Relaxed structures: Fd-3m C(110) on Ia-3 Lu2O3(110)

8 cells of C(110) on 1 of Lu2O3(110), with [1-12] along [1-1-1]; the film is strained by +1.7% and +1.7% in the plane and −0.1% along its normal. The learned potential PET-MAD placed the film on the substrate, for up to three pairs of terminations. DFT then relaxed up to 6 Å on each side of the interface, with the rest of the substrate held and the rest of the film rigid, and the same atoms of each slab alone.

The interface (C176H16Lu40O60), relaxed in r2SCAN+rVV10:
292
Lattice="8.8676 0 0 -2.9559 8.3605 0 0 0 46.08" pbc="T T F"
O 4.967 0.748 7.028
O 5.231 7.742 7.03
Lu 1.667 4.94 7.101
O 3.803 4.956 7.107
O -0.438 5.33 7.196
Lu 4.214 2.812 7.294
Lu -1.708 7.018 7.314
O 1.951 2.932 7.37
O 6.278 3.157 7.421
Lu 7.052 1.133 7.474
Lu 4.241 6.384 8.607
O -0.742 8.266 8.638
O 1.949 6.173 8.768
O -0.464 2.188 8.924
Lu -1.437 4.136 8.859
Lu 1.444 8.334 8.942
O 6.373 6.112 9.037
Lu 1.635 1.945 9.24
O 6.568 0.085 9.299
O 3.904 2.103 9.283
O 6.369 3.146 10.649
O 3.954 5.439 10.622
Lu -1.287 7.152 10.601
O -0.446 5.077 10.742
Lu 7.564 1.327 10.812
Lu 1.678 5.506 10.834
O 1.973 3.367 10.902
O 0.82 0.745 10.999
Lu 4.249 3.291 11.05
O 0.807 7.6 10.985
O 3.788 8.356 12.323
Lu 7.194 4.319 12.403
O -2.252 6.504 12.408
O 3.659 1.77 12.558
Lu 1.478 2.09 12.643
Lu 4.434 6.27 12.643
O -0.704 2.41 12.728
O 2.252 6.037 12.878
Lu 1.674 8.222 12.883
O 5.079 4.185 12.963
Lu 7.586 0.906 14.213
O 2.123 3.41 14.289
O -0.832 4.946 14.297
O 0.971 0.819 14.374
Lu 4.238 2.858 14.453
Lu -1.674 7.038 14.453
O 0.449 7.459 14.532
O 5.463 1.048 14.617
O 4.941 7.134 14.609
Lu 1.282 5.364 14.693
O 5.208 4.094 15.943
O 7.896 2.046 16.028
Lu 1.282 2.229 16.023
O 2.507 6.411 16.178
Lu 4.434 0 16.263
O 3.405 1.95 16.348
Lu -1.478 4.18 16.263
Lu 4.63 6.132 16.503
O -1.985 6.315 16.498
O 0.703 4.267 16.583
Lu 4.63 2.997 17.833
O 0.971 1.226 17.917
O 0.449 7.312 17.909
O 5.463 0.901 17.994
Lu 7.586 1.322 18.073
Lu 1.674 5.503 18.073
O 6.744 3.414 18.229
O 3.788 4.951 18.237
O 4.941 7.541 18.152
Lu -1.674 7.454 18.313
O 0.85 4.148 19.547
Lu 4.234 0.135 19.664
O 3.701 2.328 19.692
O 6.603 5.952 19.792
Lu 1.486 2.069 19.881
Lu 4.431 6.275 19.87
O 2.256 6.602 19.946
O 2.12 0.001 20.149
O 8.156 1.846 20.129
Lu -1.269 4.041 20.095
Lu 1.714 5.077 21.431
O 3.938 4.972 21.548
O 4.989 7.625 21.567
O 5.059 0.81 21.664
Lu 4.239 2.876 21.722
O 6.348 3.286 21.734
Lu -1.705 7.011 21.705
O -0.41 5.241 21.8
O 2.07 2.926 21.86
Lu 7.197 1.235 21.973
O -0.641 8.347 22.938
O 2.08 6.326 23.063
O -0.406 2.357 23.171
Lu 4.241 6.406 23.199
Lu -1.433 4.226 23.345
O 6.241 5.922 23.288
Lu 1.392 8.195 23.434
Lu 1.557 1.795 23.567
O 6.591 0.145 24.19
O 3.696 2.242 24.22
C 4.221 1.958 25.537
C 4.207 8.232 25.508
C 8.602 0.487 25.618
C 4.127 0.418 25.704
C 1.199 2.565 25.737
C 5.628 2.591 25.69
C 5.802 3.991 25.724
C 2.637 4.631 25.744
C 7.142 4.638 25.692
C -0.306 6.725 25.709
C 4.129 6.679 25.656
C -0.11 1.896 25.789
C 1.358 4.006 25.788
C -1.59 6.085 25.791
C 2.834 6.068 25.784
C -0.125 8.158 25.785
C 1.95 0.434 26.794
C 6.417 0.411 26.772
C 2.033 1.96 26.827
C 6.448 1.952 26.77
C 3.475 2.498 26.799
C 7.87 2.526 26.785
C 3.515 4.028 26.792
C -0.935 4.059 26.828
C 0.492 4.613 26.817
C 4.928 4.606 26.778
C 0.543 6.136 26.806
C 4.959 6.147 26.788
C 1.959 6.706 26.791
C 6.384 6.709 26.771
C -2.442 8.244 26.775
C 2.014 8.239 26.809
C 4.217 0.4 28.084
C 8.647 0.407 28.068
C -0.209 1.967 28.081
C 4.222 1.964 28.066
C 1.27 2.493 28.089
C 5.69 2.493 28.071
C 1.272 4.057 28.09
C 5.699 4.056 28.071
C 2.744 4.58 28.083
C 7.173 4.582 28.085
C -1.693 6.146 28.084
C 2.749 6.145 28.08
C -0.22 6.672 28.082
C 4.214 6.674 28.073
C -0.214 8.233 28.08
C 4.218 8.243 28.054
C 2.001 0.405 29.33
C 6.435 0.405 29.33
C 2.001 1.972 29.33
C 6.435 1.972 29.33
C 3.479 2.495 29.33
C 7.913 2.495 29.33
C -0.955 4.062 29.33
C 3.479 4.062 29.33
C 0.523 4.585 29.33
C 4.957 4.585 29.33
C 0.523 6.153 29.33
C 4.957 6.153 29.33
C 2.001 6.675 29.33
C 6.435 6.675 29.33
C -2.433 8.243 29.33
C 2.001 8.243 29.33
C 4.218 0.405 30.586
C 8.652 0.405 30.586
C -0.216 1.972 30.586
C 4.218 1.972 30.586
C 1.262 2.495 30.586
C 5.696 2.495 30.586
C 1.262 4.062 30.586
C 5.696 4.062 30.586
C 2.74 4.585 30.586
C 7.174 4.585 30.586
C -1.694 6.153 30.586
C 2.74 6.153 30.586
C -0.216 6.675 30.586
C 4.218 6.675 30.586
C -0.216 8.243 30.586
C 4.218 8.243 30.586
C 2.001 0.405 31.842
C 6.435 0.405 31.842
C 2.001 1.972 31.842
C 6.435 1.972 31.842
C 3.479 2.495 31.842
C 7.913 2.495 31.842
C -0.955 4.062 31.842
C 3.479 4.062 31.842
C 0.523 4.585 31.842
C 4.957 4.585 31.842
C 0.523 6.153 31.842
C 4.957 6.153 31.842
C 2.001 6.675 31.842
C 6.435 6.675 31.842
C -2.433 8.243 31.842
C 2.001 8.243 31.842
C 4.218 0.405 33.099
C 8.652 0.405 33.099
C -0.216 1.972 33.099
C 4.218 1.972 33.099
C 1.262 2.495 33.099
C 5.696 2.495 33.099
C 1.262 4.062 33.099
C 5.696 4.062 33.099
C 2.74 4.585 33.099
C 7.174 4.585 33.099
C -1.694 6.153 33.099
C 2.74 6.153 33.099
C -0.216 6.675 33.099
C 4.218 6.675 33.099
C -0.216 8.243 33.099
C 4.218 8.243 33.099
C 2.001 0.405 34.355
C 6.435 0.405 34.355
C 2.001 1.972 34.355
C 6.435 1.972 34.355
C 3.479 2.495 34.355
C 7.913 2.495 34.355
C -0.955 4.062 34.355
C 3.479 4.062 34.355
C 0.523 4.585 34.355
C 4.957 4.585 34.355
C 0.523 6.153 34.355
C 4.957 6.153 34.355
C 2.001 6.675 34.355
C 6.435 6.675 34.355
C -2.433 8.243 34.355
C 2.001 8.243 34.355
C 4.218 0.405 35.606
C 8.652 0.405 35.606
C -0.217 1.973 35.606
C 4.217 1.973 35.606
C 1.262 2.495 35.606
C 5.696 2.495 35.606
C 1.261 4.063 35.606
C 5.695 4.063 35.606
C 2.74 4.585 35.606
C 7.174 4.585 35.606
C -1.695 6.153 35.606
C 2.739 6.153 35.606
C -0.216 6.675 35.606
C 4.218 6.675 35.606
C -0.217 8.243 35.606
C 4.217 8.243 35.606
C 1.998 0.407 36.86
C 6.432 0.407 36.86
C 2.005 1.97 36.86
C 6.438 1.97 36.86
C 3.476 2.498 36.86
C 7.91 2.498 36.86
C -0.951 4.06 36.86
C 3.482 4.06 36.86
C 0.52 4.588 36.86
C 4.954 4.588 36.86
C 0.526 6.15 36.86
C 4.96 6.15 36.86
C 1.998 6.678 36.86
C 6.432 6.678 36.86
C -2.429 8.241 36.86
C 2.005 8.241 36.86
C 4.199 0.419 38.08
C 8.633 0.419 38.08
C -0.197 1.959 38.079
C 4.237 1.959 38.079
C 1.244 2.509 38.08
C 5.677 2.509 38.08
C 1.281 4.049 38.079
C 5.715 4.049 38.079
C 2.721 4.599 38.08
C 7.155 4.599 38.08
C -1.675 6.139 38.079
C 2.759 6.139 38.079
C -0.234 6.689 38.08
C 4.199 6.689 38.08
C -0.197 8.229 38.079
C 4.237 8.229 38.079
H 0.251 0.076 38.997
H 4.685 0.076 38.997
H 2.277 0.212 38.998
H 6.71 0.212 38.998
H 1.729 2.166 38.997
H 6.163 2.166 38.997
H -0.679 2.302 38.998
H 3.755 2.302 38.998
H -1.227 4.256 38.997
H 3.207 4.256 38.997
H 0.799 4.392 38.998
H 5.232 4.392 38.998
H 0.251 6.346 38.997
H 4.685 6.346 38.997
H -2.157 6.482 38.998
H 2.277 6.482 38.998

The strained slab of Fd-3m C(110) alone (C176H16), relaxed in r2SCAN+rVV10:
192
Lattice="8.8676 0 0 -2.9559 8.3605 0 0 0 26.88" pbc="T T F"
C 4.127 0.56 6.817
C 8.561 0.56 6.822
C -0.116 1.993 6.819
C 4.318 1.993 6.817
C 1.172 2.65 6.821
C 5.605 2.651 6.821
C 1.362 4.083 6.819
C 5.795 4.084 6.818
C 2.65 4.741 6.82
C 7.082 4.741 6.817
C -1.593 6.174 6.817
C 2.838 6.174 6.818
C -0.305 6.83 6.82
C 4.126 6.831 6.818
C -0.116 8.263 6.817
C 4.318 8.264 6.819
C -0.919 4.13 7.848
C 1.979 0.514 7.852
C 6.414 0.514 7.854
C 2.038 2.041 7.854
C 6.47 2.04 7.853
C 3.458 2.604 7.853
C 7.889 2.603 7.854
C 3.516 4.13 7.852
C 0.501 4.695 7.854
C 4.935 4.695 7.854
C 0.559 6.221 7.855
C 4.993 6.222 7.85
C 1.978 6.785 7.853
C 6.413 6.784 7.852
C -2.396 8.31 7.853
C 2.038 8.312 7.851
C 4.221 0.494 9.149
C 8.654 0.495 9.147
C -0.207 2.058 9.149
C 4.227 2.057 9.149
C 1.265 2.586 9.149
C 5.698 2.587 9.148
C 1.272 4.149 9.15
C 5.708 4.15 9.15
C 2.744 4.676 9.148
C 7.18 4.673 9.146
C -1.687 6.236 9.149
C 2.749 6.239 9.149
C -0.216 6.766 9.149
C 4.222 6.764 9.148
C -0.207 8.329 9.149
C 4.227 8.327 9.149
C 2.007 0.493 10.398
C 6.441 0.493 10.398
C 2.007 2.061 10.398
C 6.441 2.061 10.398
C 3.485 2.583 10.398
C 7.919 2.583 10.398
C -0.949 4.151 10.398
C 3.485 4.151 10.398
C 0.529 4.674 10.398
C 4.963 4.674 10.398
C 0.529 6.241 10.398
C 4.963 6.241 10.398
C 2.007 6.764 10.398
C 6.441 6.764 10.398
C -2.427 8.331 10.398
C 2.007 8.331 10.398
C 4.224 0.493 11.654
C 8.658 0.493 11.654
C -0.21 2.061 11.654
C 4.224 2.061 11.654
C 1.268 2.583 11.654
C 5.702 2.583 11.654
C 1.268 4.151 11.654
C 5.702 4.151 11.654
C 2.746 4.674 11.654
C 7.179 4.674 11.654
C -1.688 6.241 11.654
C 2.746 6.241 11.654
C -0.21 6.764 11.654
C 4.224 6.764 11.654
C -0.21 8.331 11.654
C 4.224 8.331 11.654
C 2.007 0.493 12.911
C 6.441 0.493 12.911
C 2.007 2.061 12.911
C 6.441 2.061 12.911
C 3.485 2.583 12.911
C 7.919 2.583 12.911
C -0.949 4.151 12.911
C 3.485 4.151 12.911
C 0.529 4.674 12.911
C 4.963 4.674 12.911
C 0.529 6.241 12.911
C 4.963 6.241 12.911
C 2.007 6.764 12.911
C 6.441 6.764 12.911
C -2.427 8.331 12.911
C 2.007 8.331 12.911
C 4.224 0.493 14.167
C 8.658 0.493 14.167
C -0.21 2.061 14.167
C 4.224 2.061 14.167
C 1.268 2.583 14.167
C 5.702 2.583 14.167
C 1.268 4.151 14.167
C 5.702 4.151 14.167
C 2.746 4.674 14.167
C 7.179 4.674 14.167
C -1.688 6.241 14.167
C 2.746 6.241 14.167
C -0.21 6.764 14.167
C 4.224 6.764 14.167
C -0.21 8.331 14.167
C 4.224 8.331 14.167
C 2.007 0.493 15.423
C 6.441 0.493 15.423
C 2.007 2.061 15.423
C 6.441 2.061 15.423
C 3.485 2.583 15.423
C 7.919 2.583 15.423
C -0.949 4.151 15.423
C 3.485 4.151 15.423
C 0.529 4.674 15.423
C 4.963 4.674 15.423
C 0.529 6.241 15.423
C 4.963 6.241 15.423
C 2.007 6.764 15.423
C 6.441 6.764 15.423
C -2.427 8.331 15.423
C 2.007 8.331 15.423
C 4.224 0.493 16.674
C 8.658 0.493 16.674
C -0.211 2.062 16.674
C 4.223 2.062 16.674
C 1.268 2.583 16.674
C 5.702 2.583 16.674
C 1.267 4.152 16.674
C 5.701 4.152 16.674
C 2.746 4.674 16.674
C 7.18 4.674 16.674
C -1.689 6.242 16.674
C 2.745 6.242 16.674
C -0.21 6.764 16.674
C 4.224 6.764 16.674
C -0.211 8.332 16.674
C 4.223 8.332 16.674
C 2.004 0.496 17.929
C 6.438 0.496 17.929
C 2.01 2.059 17.928
C 6.444 2.059 17.928
C 3.482 2.586 17.929
C 7.915 2.586 17.929
C -0.946 4.149 17.928
C 3.488 4.149 17.928
C 0.526 4.676 17.929
C 4.96 4.676 17.929
C 0.532 6.239 17.928
C 4.966 6.239 17.928
C 2.004 6.766 17.929
C 6.437 6.766 17.929
C -2.423 8.329 17.928
C 2.01 8.329 17.928
C 4.205 0.507 19.148
C 8.639 0.507 19.148
C -0.191 2.048 19.147
C 4.243 2.048 19.147
C 1.249 2.597 19.148
C 5.683 2.597 19.148
C 1.287 4.138 19.147
C 5.721 4.138 19.147
C 2.727 4.687 19.148
C 7.161 4.687 19.148
C -1.669 6.228 19.147
C 2.765 6.228 19.147
C -0.229 6.777 19.148
C 4.205 6.777 19.148
C -0.191 8.318 19.147
C 4.243 8.318 19.147
H 0.257 0.164 20.065
H 4.691 0.164 20.065
H 2.283 0.301 20.066
H 6.716 0.301 20.066
H 1.735 2.254 20.065
H 6.169 2.254 20.065
H -0.673 2.391 20.066
H 3.76 2.391 20.066
H -1.221 4.344 20.065
H 3.213 4.344 20.065
H 0.805 4.481 20.066
H 5.238 4.481 20.066
H 0.257 6.435 20.065
H 4.691 6.435 20.065
H -2.151 6.571 20.066
H 2.283 6.571 20.066
